Relaxed structures from a DFT study of the reaction Cl* + H* → HCl(g) (recombinative desorption) at neighbouring atoms of two dimers in one row (Ge-Cl and Ge-H) on otherwise clean Si(001)-2×1, with its top three layers of Ge

They can include metastable forms and reference structures, such as a clean host or a free molecule. Learned potentials proposed many of the starting structures, and made any amorphous part.

A slab (ClGe48H33Si64), relaxed in r2SCAN+rVV10 with the first 64 atoms held:
146
Lattice="15.3748 0 0 0 15.3748 0 0 0 25" pbc="T T F"
H 1.922 0.789 6
H 5.766 0.789 6
H 9.609 0.789 6
H 13.453 0.789 6
H 1.922 3.055 6
H 5.766 3.055 6
H 9.609 3.055 6
H 13.453 3.055 6
H 1.922 4.633 6
H 5.766 4.633 6
H 9.609 4.633 6
H 13.453 4.633 6
H 1.922 6.899 6
H 5.766 6.899 6
H 9.609 6.899 6
H 13.453 6.899 6
H 1.922 8.476 6
H 5.766 8.476 6
H 9.609 8.476 6
H 13.453 8.476 6
H 1.922 10.742 6
H 5.766 10.742 6
H 9.609 10.742 6
H 13.453 10.742 6
H 1.922 12.32 6
H 5.766 12.32 6
H 9.609 12.32 6
H 13.453 12.32 6
H 1.922 14.586 6
H 5.766 14.586 6
H 9.609 14.586 6
H 13.453 14.586 6
Si 1.922 1.922 6.968
Si 5.766 1.922 6.968
Si 9.609 1.922 6.968
Si 13.453 1.922 6.968
Si 1.922 5.766 6.968
Si 5.766 5.766 6.968
Si 9.609 5.766 6.968
Si 13.453 5.766 6.968
Si 1.922 9.609 6.968
Si 5.766 9.609 6.968
Si 9.609 9.609 6.968
Si 13.453 9.609 6.968
Si 1.922 13.453 6.968
Si 5.766 13.453 6.968
Si 9.609 13.453 6.968
Si 13.453 13.453 6.968
Si 0 1.922 8.327
Si 3.844 1.922 8.327
Si 7.687 1.922 8.327
Si 11.531 1.922 8.327
Si 0 5.766 8.327
Si 3.844 5.766 8.327
Si 7.687 5.766 8.327
Si 11.531 5.766 8.327
Si 0 9.609 8.327
Si 3.844 9.609 8.327
Si 7.687 9.609 8.327
Si 11.531 9.609 8.327
Si 0 13.453 8.327
Si 3.844 13.453 8.327
Si 7.687 13.453 8.327
Si 11.531 13.453 8.327
Si 3.882 0.001 9.691
Si 7.672 0 9.68
Si 11.568 0 9.692
Si 3.866 3.844 9.686
Si 7.654 3.844 9.695
Si 11.551 3.841 9.678
Si 15.333 3.845 9.696
Si 3.886 7.687 9.693
Si 7.669 7.688 9.678
Si 11.569 7.687 9.688
Si 15.357 7.691 9.686
Si 3.861 11.531 9.684
Si 7.642 11.53 9.673
Si 11.556 11.531 9.675
Si 15.341 11.531 9.687
Si 15.351 15.372 9.687
Si 9.596 11.514 10.928
Si 1.928 -0.001 10.967
Si 1.915 3.848 10.969
Si 9.614 3.851 10.971
Si 1.932 7.69 10.971
Si 9.616 7.696 10.958
Si 1.915 11.53 10.973
Si 9.616 15.357 10.969
Si 5.79 0.004 11.108
Si 13.423 3.848 11.117
Si 5.753 3.853 11.12
Si 5.79 7.689 11.113
Si 13.467 7.698 11.111
Si 5.753 11.526 11.105
Si 13.443 11.528 11.102
Si 13.462 15.359 11.121
Ge 1.922 1.923 12.338
Ge 9.613 1.915 12.333
Ge 1.918 5.768 12.346
Ge 9.582 5.775 12.329
Ge 9.618 9.618 12.309
Ge 9.637 13.419 12.302
Ge 1.923 13.455 12.345
Ge 1.926 9.609 12.352
Ge 5.758 13.45 12.541
Ge 5.765 1.924 12.558
Ge 13.457 1.916 12.556
Ge 5.774 5.774 12.572
Ge 13.436 5.779 12.56
Ge 5.774 9.614 12.56
Ge 13.431 9.618 12.572
Ge 13.431 13.434 12.578
Ge 11.434 6.023 13.931
Ge 7.805 9.644 13.893
Ge 11.41 9.692 13.919
Ge 11.411 13.287 13.934
Ge 7.782 13.38 13.888
Ge 3.778 1.787 13.959
Ge 11.462 1.757 13.953
Ge 0.066 2.057 13.959
Ge 7.76 2.093 13.961
Ge 0.053 5.632 13.957
Ge 7.784 5.711 13.951
Ge 3.781 5.917 13.965
Ge 3.792 9.466 13.968
Ge 0.054 9.748 13.958
Ge 0.058 13.302 13.96
Ge 3.783 13.589 13.96
Ge 8.758 0.031 14.803
Ge 2.857 3.854 14.779
Ge 10.465 3.887 14.789
Ge 0.983 7.69 14.783
Ge 2.866 11.525 14.787
Ge 0.983 15.364 14.779
Ge 8.54 7.697 15.205
Ge 8.529 11.52 15.311
Ge 3.343 0.001 15.648
Ge 0.497 3.846 15.646
Ge 8.147 3.899 15.673
Ge 3.343 7.69 15.667
Ge 11.018 7.805 15.727
Ge 0.505 11.525 15.654
Ge 11.021 11.501 15.746
Ge 11.072 15.259 15.661
H 7.659 11.542 16.581
Cl 7.377 7.735 17.078

A slab (Ge48H32Si64), relaxed in r2SCAN+rVV10 with the first 64 atoms held:
144
Lattice="15.3748 0 0 0 15.3748 0 0 0 25" pbc="T T F"
H 1.922 0.789 6
H 5.766 0.789 6
H 9.609 0.789 6
H 13.453 0.789 6
H 1.922 3.055 6
H 5.766 3.055 6
H 9.609 3.055 6
H 13.453 3.055 6
H 1.922 4.633 6
H 5.766 4.633 6
H 9.609 4.633 6
H 13.453 4.633 6
H 1.922 6.899 6
H 5.766 6.899 6
H 9.609 6.899 6
H 13.453 6.899 6
H 1.922 8.476 6
H 5.766 8.476 6
H 9.609 8.476 6
H 13.453 8.476 6
H 1.922 10.742 6
H 5.766 10.742 6
H 9.609 10.742 6
H 13.453 10.742 6
H 1.922 12.32 6
H 5.766 12.32 6
H 9.609 12.32 6
H 13.453 12.32 6
H 1.922 14.586 6
H 5.766 14.586 6
H 9.609 14.586 6
H 13.453 14.586 6
Si 1.922 1.922 6.968
Si 5.766 1.922 6.968
Si 9.609 1.922 6.968
Si 13.453 1.922 6.968
Si 1.922 5.766 6.968
Si 5.766 5.766 6.968
Si 9.609 5.766 6.968
Si 13.453 5.766 6.968
Si 1.922 9.609 6.968
Si 5.766 9.609 6.968
Si 9.609 9.609 6.968
Si 13.453 9.609 6.968
Si 1.922 13.453 6.968
Si 5.766 13.453 6.968
Si 9.609 13.453 6.968
Si 13.453 13.453 6.968
Si 0 1.922 8.327
Si 3.844 1.922 8.327
Si 7.687 1.922 8.327
Si 11.531 1.922 8.327
Si 0 5.766 8.327
Si 3.844 5.766 8.327
Si 7.687 5.766 8.327
Si 11.531 5.766 8.327
Si 0 9.609 8.327
Si 3.844 9.609 8.327
Si 7.687 9.609 8.327
Si 11.531 9.609 8.327
Si 0 13.453 8.327
Si 3.844 13.453 8.327
Si 7.687 13.453 8.327
Si 11.531 13.453 8.327
Si 3.887 0 9.69
Si 7.672 0 9.681
Si 11.574 0 9.689
Si 15.36 0 9.68
Si 3.859 3.844 9.68
Si 7.644 3.844 9.69
Si 11.546 3.843 9.681
Si 15.332 3.844 9.69
Si 3.887 7.687 9.69
Si 7.672 7.687 9.681
Si 11.574 7.687 9.689
Si 15.36 7.688 9.68
Si 3.859 11.531 9.68
Si 7.644 11.531 9.69
Si 11.546 11.531 9.681
Si 15.332 11.531 9.69
Si 1.934 0.002 10.965
Si 9.621 -0.001 10.965
Si 1.91 3.845 10.965
Si 9.597 3.842 10.966
Si 1.933 7.689 10.965
Si 9.621 7.687 10.965
Si 1.91 11.533 10.965
Si 9.598 11.529 10.965
Si 5.79 0 11.108
Si 13.477 -0.001 11.107
Si 5.741 3.844 11.108
Si 13.429 3.843 11.108
Si 5.79 7.687 11.108
Si 13.477 7.687 11.107
Si 5.741 11.531 11.107
Si 13.429 11.531 11.108
Ge 1.923 1.924 12.34
Ge 9.61 1.92 12.342
Ge 1.922 5.767 12.339
Ge 9.609 5.765 12.339
Ge 1.923 9.611 12.341
Ge 9.61 9.608 12.341
Ge 1.922 13.455 12.34
Ge 9.61 13.451 12.338
Ge 5.766 1.923 12.544
Ge 13.454 1.921 12.543
Ge 5.765 5.765 12.545
Ge 13.453 5.766 12.544
Ge 5.766 9.609 12.543
Ge 13.454 9.609 12.544
Ge 5.766 13.453 12.545
Ge 13.453 13.452 12.545
Ge 3.786 1.782 13.954
Ge 11.476 1.782 13.953
Ge 0.059 2.058 13.95
Ge 7.745 2.064 13.954
Ge 0.058 5.621 13.952
Ge 7.746 5.625 13.952
Ge 3.785 5.905 13.953
Ge 11.473 5.909 13.952
Ge 3.788 9.469 13.953
Ge 11.474 9.47 13.953
Ge 0.059 9.746 13.951
Ge 7.745 9.75 13.953
Ge 0.058 13.308 13.953
Ge 7.747 13.312 13.95
Ge 3.785 13.594 13.952
Ge 11.473 13.594 13.952
Ge 8.666 0.001 14.77
Ge 2.862 3.843 14.772
Ge 10.554 3.845 14.768
Ge 0.98 7.683 14.771
Ge 8.665 7.688 14.771
Ge 2.864 11.531 14.769
Ge 10.551 11.532 14.77
Ge 0.98 15.37 14.771
Ge 3.339 0 15.638
Ge 11.026 0 15.638
Ge 0.501 3.839 15.637
Ge 8.195 3.845 15.639
Ge 3.34 7.687 15.638
Ge 11.026 7.688 15.639
Ge 0.505 11.526 15.638
Ge 8.192 11.532 15.637

A slab (Ge48H32Si64), relaxed in r2SCAN+rVV10 with the first 64 atoms held:
144
Lattice="15.3748 0 0 0 15.3748 0 0 0 25" pbc="T T F"
H 1.922 0.789 6
H 5.766 0.789 6
H 9.609 0.789 6
H 13.453 0.789 6
H 1.922 3.055 6
H 5.766 3.055 6
H 9.609 3.055 6
H 13.453 3.055 6
H 1.922 4.633 6
H 5.766 4.633 6
H 9.609 4.633 6
H 13.453 4.633 6
H 1.922 6.899 6
H 5.766 6.899 6
H 9.609 6.899 6
H 13.453 6.899 6
H 1.922 8.476 6
H 5.766 8.476 6
H 9.609 8.476 6
H 13.453 8.476 6
H 1.922 10.742 6
H 5.766 10.742 6
H 9.609 10.742 6
H 13.453 10.742 6
H 1.922 12.32 6
H 5.766 12.32 6
H 9.609 12.32 6
H 13.453 12.32 6
H 1.922 14.586 6
H 5.766 14.586 6
H 9.609 14.586 6
H 13.453 14.586 6
Si 1.922 1.922 6.968
Si 5.766 1.922 6.968
Si 9.609 1.922 6.968
Si 13.453 1.922 6.968
Si 1.922 5.766 6.968
Si 5.766 5.766 6.968
Si 9.609 5.766 6.968
Si 13.453 5.766 6.968
Si 1.922 9.609 6.968
Si 5.766 9.609 6.968
Si 9.609 9.609 6.968
Si 13.453 9.609 6.968
Si 1.922 13.453 6.968
Si 5.766 13.453 6.968
Si 9.609 13.453 6.968
Si 13.453 13.453 6.968
Si 0 1.922 8.327
Si 3.844 1.922 8.327
Si 7.687 1.922 8.327
Si 11.531 1.922 8.327
Si 0 5.766 8.327
Si 3.844 5.766 8.327
Si 7.687 5.766 8.327
Si 11.531 5.766 8.327
Si 0 9.609 8.327
Si 3.844 9.609 8.327
Si 7.687 9.609 8.327
Si 11.531 9.609 8.327
Si 0 13.453 8.327
Si 3.844 13.453 8.327
Si 7.687 13.453 8.327
Si 11.531 13.453 8.327
Si 3.859 0 9.681
Si 7.644 0 9.69
Si 11.546 0 9.68
Si 15.332 0 9.69
Si 3.887 3.844 9.689
Si 7.672 3.844 9.68
Si 11.574 3.844 9.689
Si 15.36 3.844 9.68
Si 3.858 7.687 9.681
Si 7.644 7.687 9.69
Si 11.546 7.687 9.681
Si 15.332 7.687 9.69
Si 3.887 11.531 9.689
Si 7.672 11.531 9.68
Si 11.574 11.531 9.69
Si 15.36 11.532 9.68
Si 1.91 0.001 10.966
Si 9.598 -0.001 10.966
Si 1.933 3.846 10.965
Si 9.621 3.845 10.964
Si 1.91 7.688 10.966
Si 9.597 7.687 10.966
Si 1.933 11.534 10.964
Si 9.621 11.531 10.965
Si 5.741 0 11.108
Si 13.429 -0.001 11.107
Si 5.79 3.843 11.108
Si 13.477 3.844 11.108
Si 5.741 7.687 11.108
Si 13.429 7.687 11.107
Si 5.79 11.53 11.108
Si 13.477 11.53 11.108
Ge 1.922 1.925 12.339
Ge 9.609 1.923 12.338
Ge 1.923 5.767 12.343
Ge 9.61 5.765 12.342
Ge 1.922 9.612 12.339
Ge 9.61 9.61 12.339
Ge 1.923 13.454 12.341
Ge 9.61 13.452 12.341
Ge 5.765 1.922 12.545
Ge 13.453 1.921 12.544
Ge 5.766 5.764 12.544
Ge 13.453 5.766 12.544
Ge 5.765 9.609 12.545
Ge 13.453 9.609 12.545
Ge 5.766 13.452 12.544
Ge 13.453 13.452 12.544
Ge 0.058 1.778 13.95
Ge 7.747 1.782 13.951
Ge 3.784 2.061 13.952
Ge 11.472 2.063 13.95
Ge 3.788 5.621 13.955
Ge 11.475 5.625 13.953
Ge 0.058 5.904 13.953
Ge 7.746 5.905 13.953
Ge 0.059 9.466 13.951
Ge 7.746 9.467 13.951
Ge 3.784 9.748 13.951
Ge 11.472 9.749 13.952
Ge 3.788 13.309 13.955
Ge 11.475 13.311 13.953
Ge 0.059 13.59 13.953
Ge 7.745 13.592 13.953
Ge 10.551 -0.001 14.768
Ge 0.977 3.841 14.771
Ge 8.668 3.843 14.773
Ge 2.865 7.684 14.769
Ge 10.551 7.687 14.771
Ge 0.979 11.528 14.772
Ge 8.667 11.53 14.772
Ge 2.864 15.371 14.769
Ge 8.192 0 15.637
Ge 3.337 3.84 15.64
Ge 11.03 3.843 15.638
Ge 0.506 7.686 15.637
Ge 8.192 7.688 15.637
Ge 3.34 11.527 15.64
Ge 11.027 11.53 15.639
Ge 0.505 15.373 15.637

A slab (ClGe48H35Si64), relaxed in r2SCAN+rVV10 with the first 64 atoms held:
148
Lattice="15.3748 0 0 0 15.3748 0 0 0 25" pbc="T T F"
H 1.922 0.789 6
H 5.766 0.789 6
H 9.609 0.789 6
H 13.453 0.789 6
H 1.922 3.055 6
H 5.766 3.055 6
H 9.609 3.055 6
H 13.453 3.055 6
H 1.922 4.633 6
H 5.766 4.633 6
H 9.609 4.633 6
H 13.453 4.633 6
H 1.922 6.899 6
H 5.766 6.899 6
H 9.609 6.899 6
H 13.453 6.899 6
H 1.922 8.476 6
H 5.766 8.476 6
H 9.609 8.476 6
H 13.453 8.476 6
H 1.922 10.742 6
H 5.766 10.742 6
H 9.609 10.742 6
H 13.453 10.742 6
H 1.922 12.32 6
H 5.766 12.32 6
H 9.609 12.32 6
H 13.453 12.32 6
H 1.922 14.586 6
H 5.766 14.586 6
H 9.609 14.586 6
H 13.453 14.586 6
Si 1.922 1.922 6.968
Si 5.766 1.922 6.968
Si 9.609 1.922 6.968
Si 13.453 1.922 6.968
Si 1.922 5.766 6.968
Si 5.766 5.766 6.968
Si 9.609 5.766 6.968
Si 13.453 5.766 6.968
Si 1.922 9.609 6.968
Si 5.766 9.609 6.968
Si 9.609 9.609 6.968
Si 13.453 9.609 6.968
Si 1.922 13.453 6.968
Si 5.766 13.453 6.968
Si 9.609 13.453 6.968
Si 13.453 13.453 6.968
Si 0 1.922 8.327
Si 3.844 1.922 8.327
Si 7.687 1.922 8.327
Si 11.531 1.922 8.327
Si 0 5.766 8.327
Si 3.844 5.766 8.327
Si 7.687 5.766 8.327
Si 11.531 5.766 8.327
Si 0 9.609 8.327
Si 3.844 9.609 8.327
Si 7.687 9.609 8.327
Si 11.531 9.609 8.327
Si 0 13.453 8.327
Si 3.844 13.453 8.327
Si 7.687 13.453 8.327
Si 11.531 13.453 8.327
Si 3.881 0.001 9.688
Si 7.672 0.002 9.68
Si 11.569 0.002 9.692
Si 15.353 0 9.684
Si 3.864 3.843 9.682
Si 7.649 3.842 9.692
Si 11.547 3.841 9.679
Si 15.339 3.842 9.687
Si 3.884 7.686 9.69
Si 7.668 7.687 9.681
Si 11.564 7.687 9.688
Si 15.356 7.688 9.683
Si 3.86 11.532 9.681
Si 7.654 11.531 9.686
Si 11.552 11.532 9.679
Si 15.335 11.532 9.69
Si 1.928 0.001 10.965
Si 1.915 3.845 10.966
Si 9.604 3.846 10.97
Si 1.93 7.687 10.968
Si 9.614 7.692 10.968
Si 1.914 11.531 10.968
Si 9.605 11.525 10.963
Si 9.615 15.37 10.971
Si 5.785 0.007 11.102
Si 5.746 3.846 11.112
Si 13.435 3.835 11.1
Si 5.785 7.682 11.11
Si 13.466 7.691 11.105
Si 5.75 11.532 11.1
Si 13.435 11.538 11.109
Si 13.469 15.369 11.117
Ge 1.922 1.922 12.338
Ge 1.923 5.765 12.343
Ge 9.576 5.766 12.33
Ge 1.924 9.609 12.343
Ge 9.615 9.61 12.33
Ge 9.648 13.449 12.327
Ge 1.923 13.455 12.341
Ge 9.609 1.921 12.351
Ge 5.766 1.922 12.55
Ge 13.454 1.922 12.549
Ge 13.473 5.759 12.527
Ge 5.75 9.615 12.535
Ge 13.462 9.61 12.54
Ge 5.751 13.457 12.53
Ge 5.771 5.762 12.556
Ge 13.439 13.453 12.563
Ge 7.765 5.63 13.943
Ge 11.469 5.774 13.893
Ge 7.762 9.643 13.885
Ge 11.454 9.615 13.9
Ge 7.76 13.437 13.891
Ge 3.781 1.787 13.953
Ge 11.475 1.773 13.969
Ge 0.063 2.057 13.954
Ge 7.743 2.078 13.971
Ge 0.062 5.622 13.958
Ge 3.786 5.91 13.957
Ge 3.784 9.468 13.96
Ge 0.061 9.746 13.954
Ge 0.058 13.31 13.952
Ge 3.783 13.597 13.957
Ge 11.441 13.555 13.953
Ge 8.727 0.056 14.811
Ge 2.863 3.849 14.777
Ge 10.489 3.79 14.82
Ge 0.984 7.685 14.775
Ge 2.865 11.532 14.775
Ge 0.981 15.369 14.776
Ge 8.358 7.658 15.117
Ge 10.839 7.69 15.216
Ge 8.409 11.536 15.231
Ge 10.885 11.561 15.201
Ge 3.341 0.006 15.645
Ge 0.503 3.838 15.645
Ge 0.504 11.531 15.642
Ge 11.088 15.348 15.643
Ge 8.126 3.867 15.665
Ge 3.344 7.687 15.654
H 11.397 7.667 16.644
H 11.442 11.526 16.632
H 7.785 11.554 16.63
Cl 7.533 7.714 17.146

A slab (ClGe48H33Si64), relaxed in r2SCAN+rVV10 with the first 64 atoms held:
146
Lattice="15.3748 0 0 0 15.3748 0 0 0 25" pbc="T T F"
H 1.922 0.789 6
H 5.766 0.789 6
H 9.609 0.789 6
H 13.453 0.789 6
H 1.922 3.055 6
H 5.766 3.055 6
H 9.609 3.055 6
H 13.453 3.055 6
H 1.922 4.633 6
H 5.766 4.633 6
H 9.609 4.633 6
H 13.453 4.633 6
H 1.922 6.899 6
H 5.766 6.899 6
H 9.609 6.899 6
H 13.453 6.899 6
H 1.922 8.476 6
H 5.766 8.476 6
H 9.609 8.476 6
H 13.453 8.476 6
H 1.922 10.742 6
H 5.766 10.742 6
H 9.609 10.742 6
H 13.453 10.742 6
H 1.922 12.32 6
H 5.766 12.32 6
H 9.609 12.32 6
H 13.453 12.32 6
H 1.922 14.586 6
H 5.766 14.586 6
H 9.609 14.586 6
H 13.453 14.586 6
Si 1.922 1.922 6.968
Si 5.766 1.922 6.968
Si 9.609 1.922 6.968
Si 13.453 1.922 6.968
Si 1.922 5.766 6.968
Si 5.766 5.766 6.968
Si 9.609 5.766 6.968
Si 13.453 5.766 6.968
Si 1.922 9.609 6.968
Si 5.766 9.609 6.968
Si 9.609 9.609 6.968
Si 13.453 9.609 6.968
Si 1.922 13.453 6.968
Si 5.766 13.453 6.968
Si 9.609 13.453 6.968
Si 13.453 13.453 6.968
Si 0 1.922 8.327
Si 3.844 1.922 8.327
Si 7.687 1.922 8.327
Si 11.531 1.922 8.327
Si 0 5.766 8.327
Si 3.844 5.766 8.327
Si 7.687 5.766 8.327
Si 11.531 5.766 8.327
Si 0 9.609 8.327
Si 3.844 9.609 8.327
Si 7.687 9.609 8.327
Si 11.531 9.609 8.327
Si 0 13.453 8.327
Si 3.844 13.453 8.327
Si 7.687 13.453 8.327
Si 11.531 13.453 8.327
Si 3.877 0.003 9.684
Si 7.667 -0.001 9.679
Si 11.571 0.001 9.688
Si 15.358 0.002 9.676
Si 3.861 3.845 9.684
Si 7.649 3.844 9.695
Si 11.544 3.84 9.682
Si 15.331 3.844 9.692
Si 3.886 7.685 9.688
Si 7.677 7.69 9.688
Si 11.574 7.688 9.69
Si 15.364 7.685 9.679
Si 3.861 11.53 9.68
Si 7.653 11.53 9.689
Si 11.553 11.531 9.678
Si 15.335 11.53 9.69
Si 1.927 0.002 10.964
Si 9.616 0.004 10.963
Si 1.91 3.846 10.968
Si 9.603 3.849 10.976
Si 1.935 7.685 10.967
Si 9.63 7.683 10.979
Si 1.914 11.529 10.967
Si 9.61 11.515 10.965
Si 5.777 0.014 11.096
Si 13.478 0.01 11.101
Si 13.425 3.845 11.11
Si 5.744 3.855 11.115
Si 5.784 7.677 11.107
Si 13.482 7.674 11.1
Si 5.748 11.526 11.104
Si 13.431 11.526 11.109
Ge 1.915 1.922 12.338
Ge 9.602 1.916 12.348
Ge 1.92 5.766 12.348
Ge 1.92 9.608 12.341
Ge 9.608 13.444 12.319
Ge 1.918 13.454 12.335
Ge 9.583 5.761 12.353
Ge 9.59 9.616 12.356
Ge 5.755 1.927 12.544
Ge 13.445 1.924 12.548
Ge 5.738 9.602 12.536
Ge 13.455 9.592 12.532
Ge 5.722 13.463 12.516
Ge 13.469 13.462 12.526
Ge 5.779 5.769 12.569
Ge 13.43 5.763 12.552
Ge 11.487 9.37 13.944
Ge 7.733 9.56 13.909
Ge 0.055 9.736 13.946
Ge 7.718 13.468 13.885
Ge 11.485 13.634 13.916
Ge 3.773 1.792 13.952
Ge 11.46 1.811 13.961
Ge 0.053 2.062 13.954
Ge 7.727 2.114 13.961
Ge 0.046 5.623 13.95
Ge 7.775 5.676 13.96
Ge 3.786 5.915 13.961
Ge 11.447 5.925 13.959
Ge 3.776 9.463 13.964
Ge 0.06 13.314 13.95
Ge 3.768 13.598 13.958
Ge 10.778 11.506 14.73
Ge 0.976 0.002 14.776
Ge 8.686 0.087 14.803
Ge 2.858 3.856 14.776
Ge 10.515 3.868 14.782
Ge 0.98 7.678 14.772
Ge 2.857 11.528 14.773
Ge 8.496 7.648 15.185
Ge 8.342 11.525 15.167
Ge 3.337 0.01 15.645
Ge 11.051 0.008 15.646
Ge 0.497 3.845 15.641
Ge 8.157 3.886 15.65
Ge 0.493 11.524 15.634
Ge 3.338 7.686 15.663
Ge 11.012 7.665 15.692
H 7.968 11.571 16.65
Cl 7.401 7.704 17.101
